Relaxed structures from a DFT study of the reaction C6H6N* + H2 → aniline + H* at a full inhibitor layer of aniline (bound by aniline + OH* → C6H6N* + H2O; 4.2 per nm²) on Cu2O(100) with 5.6 bridging OH per nm² (a model of copper's native oxide)

They can include metastable forms and reference structures, such as a clean host or a free molecule. Learned potentials proposed many of the starting structures, and made any amorphous part.

A slab (C36Cu64H46N6O34), relaxed in r2SCAN+rVV10 with the first 56 atoms held:
186
Lattice="11.9648 0 0 0 11.9648 0 0 0 30" pbc="T T F"
H 2.984 0.804 6.008
H 8.967 0.816 6.012
H 5.975 3.802 6.002
H 11.955 3.81 6.005
H 2.991 6.791 6.003
H 8.97 6.787 6
H 5.982 9.79 6.003
H 11.963 9.783 6.015
O 5.976 2.989 6.521
O 11.957 2.994 6.521
O 2.989 5.976 6.522
O 8.971 5.975 6.521
O 5.98 8.975 6.521
O 11.962 8.967 6.53
O 2.984 11.954 6.526
O 8.966 11.963 6.525
Cu 1.565 0.014 7.71
Cu 4.402 0.014 7.711
Cu 7.549 0.019 7.712
Cu 10.384 0.017 7.71
Cu 1.411 3.013 7.706
Cu 4.558 3.011 7.706
Cu 7.394 3.013 7.707
Cu 10.54 3.014 7.707
Cu 1.57 6.001 7.707
Cu 4.406 5.999 7.709
Cu 7.552 5.999 7.706
Cu 10.388 6.001 7.708
Cu 1.416 8.988 7.714
Cu 4.563 8.997 7.707
Cu 7.397 8.995 7.708
Cu 10.542 8.988 7.713
O 5.975 0.001 8.656
O 2.984 2.989 8.651
O 8.967 2.991 8.653
O 5.98 5.982 8.652
O 11.962 5.983 8.652
O 2.992 8.972 8.655
O 8.968 8.971 8.656
O 11.957 11.963 8.655
Cu 2.983 1.487 9.713
Cu 5.978 1.505 9.71
Cu 8.969 1.488 9.714
Cu 11.959 1.503 9.708
Cu 2.985 4.491 9.708
Cu 5.98 4.481 9.716
Cu 8.97 4.493 9.71
Cu 11.96 4.482 9.714
Cu 2.989 7.469 9.715
Cu 5.978 7.486 9.708
Cu 8.969 7.469 9.718
Cu 11.961 7.485 9.71
Cu 2.986 10.476 9.71
Cu 5.977 10.463 9.717
Cu 8.969 10.476 9.71
Cu 11.958 10.46 9.715
O 0.026 2.994 10.79
O 6.009 2.995 10.793
O 2.996 5.975 10.803
O 8.978 5.976 10.806
O 0.009 8.972 10.787
O 5.993 8.973 10.785
O 2.963 11.957 10.779
O 8.95 11.957 10.779
Cu 1.47 0.072 11.843
Cu 4.46 0.071 11.836
Cu 7.455 0.072 11.841
Cu 10.445 0.071 11.84
Cu 1.537 3.023 11.843
Cu 7.52 3.023 11.844
Cu 1.518 8.915 11.84
Cu 7.501 8.915 11.84
Cu 4.523 3.02 11.874
Cu 10.507 3.019 11.873
Cu 4.512 5.947 11.864
Cu 10.495 5.947 11.865
Cu 1.516 5.968 11.914
Cu 7.498 5.967 11.917
Cu 4.507 8.923 11.871
Cu 10.489 8.925 11.874
O 5.952 0.187 12.889
O 11.935 0.187 12.895
O 3.023 2.999 12.929
O 9.007 2.997 12.929
O 3.002 8.819 12.922
O 8.983 8.821 12.925
O 0.006 5.979 12.978
O 5.986 5.978 12.979
Cu 0.127 10.48 13.671
Cu 6.104 10.482 13.668
Cu 3.009 1.348 13.771
Cu 8.988 1.346 13.772
Cu 0.039 7.633 13.845
Cu 6.015 7.633 13.844
Cu 3.108 10.444 13.783
Cu 9.089 10.446 13.787
Cu 0.292 1.692 13.918
Cu 6.27 1.69 13.917
Cu 3.129 4.56 13.917
Cu 9.111 4.559 13.917
Cu 3.22 7.242 13.879
Cu 9.204 7.242 13.879
Cu 0.219 4.408 13.952
Cu 6.199 4.407 13.952
N 6.36 9.115 14.95
O 3.039 11.875 14.946
N 0.383 9.113 14.953
O 9.017 11.876 14.95
H 1.385 9.155 15.149
H 7.362 9.155 15.145
N 0.593 3.039 15.202
N 6.571 3.037 15.202
N 3.518 5.896 15.18
N 9.501 5.895 15.179
H 4.524 5.781 15.321
H 10.507 5.779 15.32
H 1.59 3.147 15.392
H 7.569 3.142 15.39
H 3.803 11.877 15.54
H 9.782 11.879 15.544
H 4.082 2.189 15.587
H 10.07 2.189 15.581
H 1.034 6.735 15.742
H 7.019 6.74 15.739
H 4.012 8.246 15.89
H 9.998 8.245 15.887
C 5.662 9.593 16.097
C 11.648 9.591 16.099
C 5.899 2.932 16.447
C 11.884 2.932 16.446
C 4.593 2.443 16.516
C 10.577 2.442 16.511
C 2.914 5.988 16.461
C 8.896 5.987 16.46
C 4.423 9.069 16.464
C 10.408 9.068 16.463
C 1.616 6.476 16.624
C 7.599 6.479 16.622
H 1.185 11.061 16.57
H 7.164 11.063 16.564
C 0.229 10.634 16.863
C 6.209 10.636 16.859
H 4.648 5.247 17.494
H 10.628 5.242 17.494
C 0.56 3.277 17.64
C 6.544 3.277 17.639
H 1.557 3.703 17.61
H 7.541 3.703 17.606
C 3.649 5.655 17.602
C 9.629 5.653 17.602
C 3.736 9.574 17.564
C 9.718 9.573 17.561
H 8.948 1.825 17.748
C 3.966 2.248 17.736
C 9.948 2.244 17.73
H 2.966 1.829 17.758
H 2.78 9.138 17.837
H 8.762 9.139 17.831
C 1.089 6.685 17.891
C 7.071 6.687 17.889
H 0.093 7.103 17.989
H 6.076 7.108 17.985
C 5.518 11.138 17.952
C 11.501 11.135 17.954
C 4.276 10.615 18.309
C 10.258 10.613 18.308
H 5.942 11.961 18.516
H 11.925 11.958 18.52
C 4.621 2.566 18.921
C 10.599 2.563 18.917
C 5.907 3.091 18.86
C 11.885 3.09 18.86
C 9.092 5.849 18.867
C 3.113 5.852 18.868
C 1.836 6.38 19.024
C 7.816 6.38 19.022
H 3.738 11.016 19.16
H 9.718 11.014 19.158
H 3.71 5.593 19.735
H 9.688 5.588 19.735
H 0.44 3.366 19.77
H 6.429 3.368 19.77
H 4.133 2.411 19.876
H 10.109 2.407 19.871
H 1.427 6.553 20.012
H 7.407 6.553 20.01

A slab (C36Cu64H48N6O34), relaxed in r2SCAN+rVV10 with the first 56 atoms held:
188
Lattice="11.9648 0 0 0 11.9648 0 0 0 30" pbc="T T F"
H 2.984 0.804 6.008
H 8.967 0.816 6.012
H 5.975 3.802 6.002
H 11.955 3.81 6.005
H 2.991 6.791 6.003
H 8.97 6.787 6
H 5.982 9.79 6.003
H 11.963 9.783 6.015
O 5.976 2.989 6.521
O 11.957 2.994 6.521
O 2.989 5.976 6.522
O 8.971 5.975 6.521
O 5.98 8.975 6.521
O 11.962 8.967 6.53
O 2.984 11.954 6.526
O 8.966 11.963 6.525
Cu 1.565 0.014 7.71
Cu 4.402 0.014 7.711
Cu 7.549 0.019 7.712
Cu 10.384 0.017 7.71
Cu 1.411 3.013 7.706
Cu 4.558 3.011 7.706
Cu 7.394 3.013 7.707
Cu 10.54 3.014 7.707
Cu 1.57 6.001 7.707
Cu 4.406 5.999 7.709
Cu 7.552 5.999 7.706
Cu 10.388 6.001 7.708
Cu 1.416 8.988 7.714
Cu 4.563 8.997 7.707
Cu 7.397 8.995 7.708
Cu 10.542 8.988 7.713
O 5.975 0.001 8.656
O 2.984 2.989 8.651
O 8.967 2.991 8.653
O 5.98 5.982 8.652
O 11.962 5.983 8.652
O 2.992 8.972 8.655
O 8.968 8.971 8.656
O 11.957 11.963 8.655
Cu 2.983 1.487 9.713
Cu 5.978 1.505 9.71
Cu 8.969 1.488 9.714
Cu 11.959 1.503 9.708
Cu 2.985 4.491 9.708
Cu 5.98 4.481 9.716
Cu 8.97 4.493 9.71
Cu 11.96 4.482 9.714
Cu 2.989 7.469 9.715
Cu 5.978 7.486 9.708
Cu 8.969 7.469 9.718
Cu 11.961 7.485 9.71
Cu 2.986 10.476 9.71
Cu 5.977 10.463 9.717
Cu 8.969 10.476 9.71
Cu 11.958 10.46 9.715
O 0.024 2.993 10.791
O 5.997 2.995 10.793
O 3.006 5.975 10.803
O 8.965 5.975 10.804
O 0.012 8.974 10.789
O 5.965 8.972 10.784
O 2.935 11.958 10.779
O 9 11.958 10.78
Cu 4.459 0.064 11.792
Cu 7.486 0.063 11.816
Cu 7.508 3.016 11.842
Cu 10.49 5.945 11.848
Cu 7.485 8.914 11.821
Cu 1.468 0.063 11.878
Cu 10.479 0.067 11.869
Cu 1.529 3.028 11.851
Cu 4.514 3.03 11.877
Cu 10.502 3.011 11.871
Cu 1.518 5.968 11.899
Cu 4.515 5.951 11.873
Cu 7.489 5.964 11.919
Cu 1.504 8.902 11.863
Cu 4.484 8.907 11.88
Cu 10.481 8.919 11.857
O 5.96 0.171 12.829
O 3.015 3.027 12.938
O 8.997 2.985 12.921
O 2.983 8.79 12.946
O 8.971 8.821 12.899
O 11.953 0.169 12.956
O 0.004 5.981 12.953
O 5.986 5.978 12.993
Cu 6.1 10.472 13.628
Cu 9.052 10.469 13.734
Cu 8.958 1.341 13.767
Cu 3.124 1.383 13.779
Cu 9.177 7.225 13.838
Cu 11.952 7.628 13.833
Cu 3.18 10.406 13.798
Cu 0.102 10.482 13.77
Cu 0.334 1.696 13.939
Cu 6.184 1.662 13.9
Cu 0.214 4.42 13.94
Cu 6.16 4.391 13.95
Cu 9.112 4.539 13.916
Cu 3.157 4.571 13.945
Cu 3.252 7.235 13.921
Cu 6.032 7.636 13.852
N 6.381 9.133 14.935
O 3.246 11.876 14.899
O 8.964 11.871 14.94
N 0.305 9.07 15.002
H 7.386 9.193 15.112
N 6.522 2.999 15.179
N 0.607 3.071 15.201
N 3.55 5.892 15.223
N 9.498 5.896 15.152
H 1.305 9.076 15.215
H 7.534 3.071 15.307
H 10.507 5.799 15.284
H 1.601 3.2 15.395
H 4.553 5.769 15.375
H 4.037 11.869 15.457
H 9.733 11.854 15.527
H 10.129 2.107 15.579
H 1.054 6.709 15.732
H 7.023 6.744 15.743
H 9.73 8.471 15.656
H 4.012 2.261 15.809
H 4.146 8.148 16.011
C 5.698 9.614 16.091
C 11.572 9.429 16.19
C 11.896 2.956 16.442
C 8.908 5.989 16.439
C 10.236 9.083 16.398
H 7.11 11.205 16.432
C 10.623 2.385 16.509
C 5.94 2.941 16.473
C 2.929 5.997 16.494
C 4.521 9.017 16.538
H 1.892 0.627 16.597
C 1.625 6.477 16.628
C 7.613 6.478 16.618
C 4.622 2.521 16.673
C 6.2 10.726 16.786
H 1.3 10.45 17.02
H 1.429 0.888 17.122
C 0.265 10.17 17.178
H 10.649 5.233 17.449
H 7.719 3.647 17.455
C 0.554 3.335 17.633
C 6.707 3.28 17.592
H 1.532 3.803 17.601
H 4.654 5.289 17.566
C 9.654 5.647 17.571
C 9.571 9.476 17.554
C 10.016 2.134 17.729
C 3.65 5.689 17.652
H 8.54 9.176 17.701
C 3.858 9.506 17.658
H 9.045 1.652 17.752
C 1.074 6.699 17.883
C 7.101 6.681 17.892
C 5.529 11.215 17.898
C 4.103 2.41 17.955
H 0.072 7.106 17.961
H 6.108 7.101 18.003
H 2.96 9.003 18
H 3.086 2.063 18.085
C 4.353 10.611 18.34
C 11.563 10.569 18.325
H 5.92 0.12 18.413
C 10.226 10.228 18.521
C 9.133 5.84 18.843
C 10.654 2.485 18.915
C 11.9 3.099 18.855
C 6.183 3.165 18.872
C 3.09 5.897 18.905
C 1.805 6.415 19.032
C 7.86 6.371 19.015
C 4.88 2.722 19.065
H 0.124 11.161 19.066
H 3.833 10.999 19.207
H 9.705 10.539 19.418
H 6.805 3.434 19.719
H 9.739 5.575 19.702
H 0.443 3.397 19.766
H 3.674 5.655 19.786
H 10.183 2.285 19.87
H 7.461 6.54 20.008
H 1.378 6.597 20.011
H 4.47 2.627 20.063

A slab (C36Cu64H48N6O34), relaxed in r2SCAN+rVV10 with the first 56 atoms held:
188
Lattice="11.9648 0 0 0 11.9648 0 0 0 30" pbc="T T F"
H 2.984 0.804 6.008
H 8.967 0.816 6.012
H 5.975 3.802 6.002
H 11.955 3.81 6.005
H 2.991 6.791 6.003
H 8.97 6.787 6
H 5.982 9.79 6.003
H 11.963 9.783 6.015
O 5.976 2.989 6.521
O 11.957 2.994 6.521
O 2.989 5.976 6.522
O 8.971 5.975 6.521
O 5.98 8.975 6.521
O 11.962 8.967 6.53
O 2.984 11.954 6.526
O 8.966 11.963 6.525
Cu 1.565 0.014 7.71
Cu 4.402 0.014 7.711
Cu 7.549 0.019 7.712
Cu 10.384 0.017 7.71
Cu 1.411 3.013 7.706
Cu 4.558 3.011 7.706
Cu 7.394 3.013 7.707
Cu 10.54 3.014 7.707
Cu 1.57 6.001 7.707
Cu 4.406 5.999 7.709
Cu 7.552 5.999 7.706
Cu 10.388 6.001 7.708
Cu 1.416 8.988 7.714
Cu 4.563 8.997 7.707
Cu 7.397 8.995 7.708
Cu 10.542 8.988 7.713
O 5.975 0.001 8.656
O 2.984 2.989 8.651
O 8.967 2.991 8.653
O 5.98 5.982 8.652
O 11.962 5.983 8.652
O 2.992 8.972 8.655
O 8.968 8.971 8.656
O 11.957 11.963 8.655
Cu 2.983 1.487 9.713
Cu 5.978 1.505 9.71
Cu 8.969 1.488 9.714
Cu 11.959 1.503 9.708
Cu 2.985 4.491 9.708
Cu 5.98 4.481 9.716
Cu 8.97 4.493 9.71
Cu 11.96 4.482 9.714
Cu 2.989 7.469 9.715
Cu 5.978 7.486 9.708
Cu 8.969 7.469 9.718
Cu 11.961 7.485 9.71
Cu 2.986 10.476 9.71
Cu 5.977 10.463 9.717
Cu 8.969 10.476 9.71
Cu 11.958 10.46 9.715
O 0.062 2.995 10.789
O 5.974 2.994 10.793
O 2.998 5.976 10.807
O 8.958 5.976 10.808
O 0.028 8.972 10.785
O 5.976 8.972 10.786
O 2.989 11.956 10.778
O 8.925 11.958 10.777
Cu 1.491 0.091 11.828
Cu 10.444 0.098 11.801
Cu 7.495 3.023 11.824
Cu 10.518 3.027 11.837
Cu 7.494 8.916 11.824
Cu 10.484 8.917 11.839
Cu 4.473 0.069 11.852
Cu 7.438 0.063 11.853
Cu 1.566 3.037 11.856
Cu 4.51 3.022 11.901
Cu 10.481 5.944 11.861
Cu 1.514 5.964 11.912
Cu 4.5 5.956 11.887
Cu 7.478 5.964 11.924
Cu 1.525 8.903 11.856
Cu 4.508 8.911 11.891
O 11.942 0.238 12.845
O 5.948 0.171 12.926
O 9.005 3.005 12.872
O 3.004 8.811 12.948
O 8.982 8.821 12.897
O 3.027 3.007 12.981
O 5.973 5.972 13.005
O 11.963 5.969 12.97
Cu 0.023 10.514 13.599
Cu 9.012 1.37 13.735
Cu 6.149 10.466 13.702
Cu 9.145 10.465 13.727
Cu 2.996 1.321 13.77
Cu 11.915 7.622 13.83
Cu 3.137 10.417 13.823
Cu 0.309 1.717 13.901
Cu 6.303 1.69 13.921
Cu 3.135 4.596 13.935
Cu 9.067 4.552 13.879
Cu 9.124 7.232 13.863
Cu 6.123 7.605 13.901
Cu 0.245 4.42 13.963
Cu 6.194 4.395 13.97
Cu 3.272 7.297 13.974
N 0.207 9.147 14.891
N 6.552 9.105 14.947
O 9.095 11.896 14.897
H 7.574 9.153 15
O 3.074 11.853 14.969
H 1.201 9.206 15.117
N 0.615 3.044 15.205
N 6.584 3.03 15.222
H 10.465 5.786 15.245
N 3.538 5.917 15.225
N 9.451 5.875 15.151
H 1.611 3.144 15.405
H 7.576 3.158 15.428
H 4.539 5.764 15.37
H 4.097 2.168 15.524
H 10.073 2.241 15.528
H 3.867 11.893 15.521
H 9.869 11.9 15.479
H 1.075 6.811 15.79
H 6.95 6.575 15.9
H 9.945 8.094 15.93
C 11.442 9.613 16.027
C 6.047 9.532 16.218
H 7.298 11.285 16.259
C 5.894 2.871 16.45
C 11.89 2.921 16.437
H 0.814 11.265 16.383
C 4.59 2.371 16.474
C 10.572 2.462 16.471
C 8.915 5.909 16.465
C 2.917 5.965 16.5
H 4.694 7.895 16.455
C 10.282 8.975 16.461
H 2.564 9.599 16.567
C 7.604 6.312 16.73
C 1.63 6.483 16.666
C 11.888 10.746 16.724
C 6.544 10.712 16.793
C 5.087 8.801 16.904
H 2.089 9.143 16.916
H 10.76 5.264 17.355
H 4.609 5.116 17.522
C 9.746 5.6 17.545
C 0.557 3.22 17.648
H 1.566 3.62 17.643
C 3.622 5.552 17.635
C 9.583 9.44 17.571
H 2.949 1.677 17.654
H 8.914 1.847 17.668
C 3.945 2.106 17.671
C 9.919 2.253 17.674
C 6.511 3.171 17.669
H 7.503 3.608 17.675
C 11.201 11.193 17.844
C 1.09 6.647 17.934
H 8.687 8.919 17.889
C 7.154 6.426 18.039
H 0.109 7.096 18.037
C 6.09 11.13 18.033
H 6.142 6.761 18.225
C 4.642 9.219 18.154
C 10.042 10.549 18.27
H 11.568 0.098 18.374
H 6.471 0.088 18.456
H 3.895 8.627 18.672
C 5.137 10.383 18.724
C 4.574 2.378 18.882
C 10.558 2.531 18.878
C 5.851 2.926 18.868
C 11.857 3.024 18.853
C 3.071 5.703 18.901
C 9.294 5.722 18.85
C 7.995 6.142 19.109
C 1.809 6.264 19.063
H 9.5 10.912 19.136
H 9.97 5.485 19.664
H 4.781 10.714 19.692
H 4.071 2.17 19.818
H 10.048 2.366 19.82
H 6.352 3.169 19.799
H 0.405 3.266 19.778
H 3.644 5.381 19.764
H 7.64 6.249 20.127
H 1.388 6.402 20.051

A slab (C36Cu64H46N6O34), relaxed in r2SCAN+rVV10 with the first 56 atoms held:
186
Lattice="11.9648 0 0 0 11.9648 0 0 0 30" pbc="T T F"
H 2.984 0.804 6.008
H 8.967 0.816 6.012
H 5.975 3.802 6.002
H 11.955 3.81 6.005
H 2.991 6.791 6.003
H 8.97 6.787 6
H 5.982 9.79 6.003
H 11.963 9.783 6.015
O 5.976 2.989 6.521
O 11.957 2.994 6.521
O 2.989 5.976 6.522
O 8.971 5.975 6.521
O 5.98 8.975 6.521
O 11.962 8.967 6.53
O 2.984 11.954 6.526
O 8.966 11.963 6.525
Cu 1.565 0.014 7.71
Cu 4.402 0.014 7.711
Cu 7.549 0.019 7.712
Cu 10.384 0.017 7.71
Cu 1.411 3.013 7.706
Cu 4.558 3.011 7.706
Cu 7.394 3.013 7.707
Cu 10.54 3.014 7.707
Cu 1.57 6.001 7.707
Cu 4.406 5.999 7.709
Cu 7.552 5.999 7.706
Cu 10.388 6.001 7.708
Cu 1.416 8.988 7.714
Cu 4.563 8.997 7.707
Cu 7.397 8.995 7.708
Cu 10.542 8.988 7.713
O 5.975 0.001 8.656
O 2.984 2.989 8.651
O 8.967 2.991 8.653
O 5.98 5.982 8.652
O 11.962 5.983 8.652
O 2.992 8.972 8.655
O 8.968 8.971 8.656
O 11.957 11.963 8.655
Cu 2.983 1.487 9.713
Cu 5.978 1.505 9.71
Cu 8.969 1.488 9.714
Cu 11.959 1.503 9.708
Cu 2.985 4.491 9.708
Cu 5.98 4.481 9.716
Cu 8.97 4.493 9.71
Cu 11.96 4.482 9.714
Cu 2.989 7.469 9.715
Cu 5.978 7.486 9.708
Cu 8.969 7.469 9.718
Cu 11.961 7.485 9.71
Cu 2.986 10.476 9.71
Cu 5.977 10.463 9.717
Cu 8.969 10.476 9.71
Cu 11.958 10.46 9.715
O 0.029 2.994 10.789
O 6.015 2.994 10.794
O 2.998 5.974 10.803
O 8.975 5.976 10.807
O 0.002 8.972 10.787
O 5.997 8.973 10.785
O 2.967 11.957 10.779
O 8.941 11.957 10.778
Cu 1.47 0.067 11.838
Cu 4.462 0.067 11.84
Cu 7.452 0.066 11.848
Cu 10.439 0.066 11.832
Cu 1.541 3.017 11.841
Cu 7.527 3.021 11.845
Cu 1.515 8.911 11.834
Cu 7.5 8.913 11.846
Cu 4.53 3.013 11.875
Cu 10.511 3.016 11.872
Cu 4.513 5.943 11.864
Cu 10.493 5.945 11.864
Cu 1.517 5.962 11.911
Cu 7.496 5.967 11.918
Cu 4.507 8.922 11.864
Cu 10.485 8.919 11.878
O 5.951 0.187 12.898
O 11.931 0.178 12.885
O 3.027 2.982 12.926
O 9.014 2.99 12.931
O 3.001 8.813 12.913
O 8.98 8.811 12.932
O 0.005 5.973 12.974
O 5.985 5.977 12.982
Cu 0.123 10.472 13.664
Cu 6.109 10.489 13.687
Cu 2.99 1.333 13.77
Cu 9 1.338 13.771
Cu 0.043 7.626 13.843
Cu 6.004 7.634 13.844
Cu 3.091 10.441 13.774
Cu 9.092 10.435 13.795
Cu 0.281 1.682 13.912
Cu 6.297 1.689 13.916
Cu 0.216 4.401 13.945
Cu 3.127 4.544 13.914
Cu 9.117 4.555 13.915
Cu 3.209 7.233 13.87
Cu 9.211 7.236 13.887
Cu 6.218 4.407 13.952
N 0.386 9.109 14.947
O 3.021 11.863 14.948
N 6.347 9.111 14.955
O 9.034 11.868 14.952
H 1.389 9.154 15.14
N 0.585 3.03 15.195
N 6.599 3.038 15.2
N 3.509 5.888 15.17
N 9.505 5.887 15.184
H 7.349 9.14 15.157
H 4.516 5.779 15.309
H 10.51 5.769 15.331
H 1.584 3.136 15.384
H 7.594 3.147 15.398
H 4.111 2.186 15.544
H 3.789 11.861 15.537
H 9.801 11.871 15.542
H 10.061 2.186 15.582
H 1.026 6.725 15.743
H 7.02 6.727 15.721
H 10.023 8.214 15.91
H 3.976 8.266 15.859
C 5.65 9.575 16.109
C 11.654 9.585 16.097
C 5.912 2.925 16.436
C 11.879 2.926 16.441
C 4.606 2.434 16.482
C 10.572 2.439 16.51
C 2.909 5.978 16.454
C 8.891 5.98 16.46
C 10.426 9.046 16.477
C 4.398 9.068 16.456
H 1.175 11.078 16.544
C 1.612 6.467 16.623
C 7.592 6.471 16.61
H 7.178 11.002 16.622
C 0.228 10.64 16.849
C 6.212 10.589 16.9
H 4.647 5.236 17.48
H 10.616 5.242 17.511
C 0.56 3.272 17.632
C 6.536 3.269 17.64
H 1.558 3.696 17.599
H 7.533 3.698 17.625
C 3.649 5.646 17.592
C 9.616 5.651 17.609
C 9.743 9.544 17.582
C 3.717 9.555 17.567
H 2.962 1.806 17.695
C 3.961 2.227 17.691
C 9.947 2.243 17.731
H 8.946 1.825 17.753
H 2.753 9.13 17.825
C 1.089 6.673 17.892
C 7.053 6.683 17.872
H 8.797 9.095 17.867
C 11.507 11.134 17.948
H 0.093 7.09 17.995
H 6.057 7.102 17.96
C 5.526 11.075 18.002
C 4.274 10.565 18.342
C 10.276 10.594 18.319
H 11.926 11.963 18.507
H 5.961 11.877 18.588
C 4.596 2.542 18.888
C 10.603 2.559 18.916
C 5.881 3.074 18.85
C 11.889 3.086 18.854
C 3.12 5.845 18.86
C 9.068 5.852 18.869
C 1.842 6.37 19.022
C 7.79 6.38 19.012
H 3.742 10.952 19.203
H 9.742 10.989 19.175
H 3.721 5.588 19.725
H 9.657 5.596 19.743
H 4.094 2.378 19.834
H 6.388 3.347 19.77
H 0.447 3.361 19.763
H 10.116 2.404 19.871
H 1.437 6.542 20.011
H 7.372 6.556 19.996

A slab (C30Cu64H41N5O34), relaxed in r2SCAN+rVV10 with the first 56 atoms held:
174
Lattice="11.9648 0 0 0 11.9648 0 0 0 30" pbc="T T F"
H 2.984 0.804 6.008
H 8.967 0.816 6.012
H 5.975 3.802 6.002
H 11.955 3.81 6.005
H 2.991 6.791 6.003
H 8.97 6.787 6
H 5.982 9.79 6.003
H 11.963 9.783 6.015
O 5.976 2.989 6.521
O 11.957 2.994 6.521
O 2.989 5.976 6.522
O 8.971 5.975 6.521
O 5.98 8.975 6.521
O 11.962 8.967 6.53
O 2.984 11.954 6.526
O 8.966 11.963 6.525
Cu 1.565 0.014 7.71
Cu 4.402 0.014 7.711
Cu 7.549 0.019 7.712
Cu 10.384 0.017 7.71
Cu 1.411 3.013 7.706
Cu 4.558 3.011 7.706
Cu 7.394 3.013 7.707
Cu 10.54 3.014 7.707
Cu 1.57 6.001 7.707
Cu 4.406 5.999 7.709
Cu 7.552 5.999 7.706
Cu 10.388 6.001 7.708
Cu 1.416 8.988 7.714
Cu 4.563 8.997 7.707
Cu 7.397 8.995 7.708
Cu 10.542 8.988 7.713
O 5.975 0.001 8.656
O 2.984 2.989 8.651
O 8.967 2.991 8.653
O 5.98 5.982 8.652
O 11.962 5.983 8.652
O 2.992 8.972 8.655
O 8.968 8.971 8.656
O 11.957 11.963 8.655
Cu 2.983 1.487 9.713
Cu 5.978 1.505 9.71
Cu 8.969 1.488 9.714
Cu 11.959 1.503 9.708
Cu 2.985 4.491 9.708
Cu 5.98 4.481 9.716
Cu 8.97 4.493 9.71
Cu 11.96 4.482 9.714
Cu 2.989 7.469 9.715
Cu 5.978 7.486 9.708
Cu 8.969 7.469 9.718
Cu 11.961 7.485 9.71
Cu 2.986 10.476 9.71
Cu 5.977 10.463 9.717
Cu 8.969 10.476 9.71
Cu 11.958 10.46 9.715
O 0.068 2.992 10.796
O 5.985 2.992 10.797
O 2.954 5.976 10.782
O 8.947 5.976 10.792
O 0.048 8.973 10.796
O 5.995 8.972 10.786
O 2.94 11.96 10.785
O 8.967 11.96 10.783
Cu 4.439 0.04 11.846
Cu 7.462 0.04 11.838
Cu 7.508 3.002 11.839
Cu 1.431 5.995 11.838
Cu 4.486 5.957 11.817
Cu 7.512 8.932 11.833
Cu 1.458 0.037 11.877
Cu 10.449 0.027 11.867
Cu 1.568 3.01 11.878
Cu 4.517 3.007 11.911
Cu 10.536 3.005 11.866
Cu 7.465 5.954 11.89
Cu 10.446 5.992 11.856
Cu 1.555 8.939 11.865
Cu 4.521 8.93 11.889
Cu 10.527 8.946 11.885
O 5.95 0.117 12.879
O 11.926 0.084 12.948
O 9.016 2.981 12.899
O 5.95 5.948 12.934
O 9.003 8.853 12.909
O 3.037 3.009 13.003
O 11.917 6.045 12.952
O 3.036 8.846 12.966
Cu 2.98 4.761 13.668
Cu 2.97 7.118 13.689
Cu 0.196 10.379 13.727
Cu 6.107 10.425 13.69
Cu 2.975 1.326 13.782
Cu 8.982 1.368 13.801
Cu 6.049 7.57 13.833
Cu 3.071 10.474 13.824
Cu 8.989 10.47 13.794
Cu 0.215 1.638 13.917
Cu 6.204 1.646 13.886
Cu 0.158 4.442 13.865
Cu 6.098 4.371 13.907
Cu 9.1 4.531 13.901
Cu 9.095 7.254 13.85
Cu 0.146 7.594 13.961
H 2.963 5.928 14.719
N 6.291 9.037 14.972
O 2.958 11.888 15.001
O 8.893 11.897 14.967
N 0.546 3.063 15.098
N 9.391 5.901 15.146
N 0.446 9.057 15.081
N 6.469 3.007 15.162
H 1.556 3.168 15.21
H 10.396 5.868 15.325
H 7.265 9.111 15.27
H 1.432 9.156 15.327
H 7.467 3.101 15.356
H 3.89 2.454 15.51
H 6.757 6.2 15.587
H 9.608 11.842 15.616
H 3.714 11.909 15.605
H 4.012 7.869 15.744
H 10.134 2.097 15.854
H 10.004 8.208 15.855
C 5.449 9.432 16.049
C 11.613 9.588 16.134
C 4.254 8.761 16.319
C 4.429 2.578 16.448
C 5.789 2.895 16.398
C 11.928 3.144 16.39
C 8.734 5.993 16.402
C 10.349 9.069 16.416
C 7.354 6.18 16.495
H 6.714 11.076 16.62
C 10.682 2.577 16.664
H 1.084 11.109 16.653
C 5.789 10.544 16.832
C 0.11 10.683 16.882
H 1.614 4.236 17.224
C 3.404 9.208 17.325
C 0.658 3.767 17.434
C 9.554 9.628 17.409
H 10.553 5.783 17.527
H 2.478 8.676 17.521
C 6.474 3.072 17.604
H 7.516 3.375 17.583
C 9.481 5.946 17.582
H 8.583 9.19 17.622
H 2.74 2.101 17.669
C 3.786 2.387 17.661
C 6.741 6.352 17.727
H 5.668 6.502 17.768
C 4.941 10.981 17.84
C 11.277 11.236 17.874
C 10.176 2.574 17.956
C 3.735 10.324 18.084
C 10.008 10.72 18.14
H 9.226 2.09 18.15
H 11.642 0.126 18.432
H 5.212 11.855 18.42
C 0.15 3.755 18.726
C 5.822 2.901 18.818
C 8.864 6.113 18.814
C 4.476 2.55 18.859
C 7.493 6.327 18.897
H 3.065 10.676 18.859
H 9.389 11.157 18.913
C 10.893 3.15 18.999
H 0.718 4.225 19.523
H 6.374 3.056 19.738
H 9.468 6.08 19.713
H 3.972 2.402 19.806
H 7.015 6.464 19.859
H 10.497 3.139 20.007
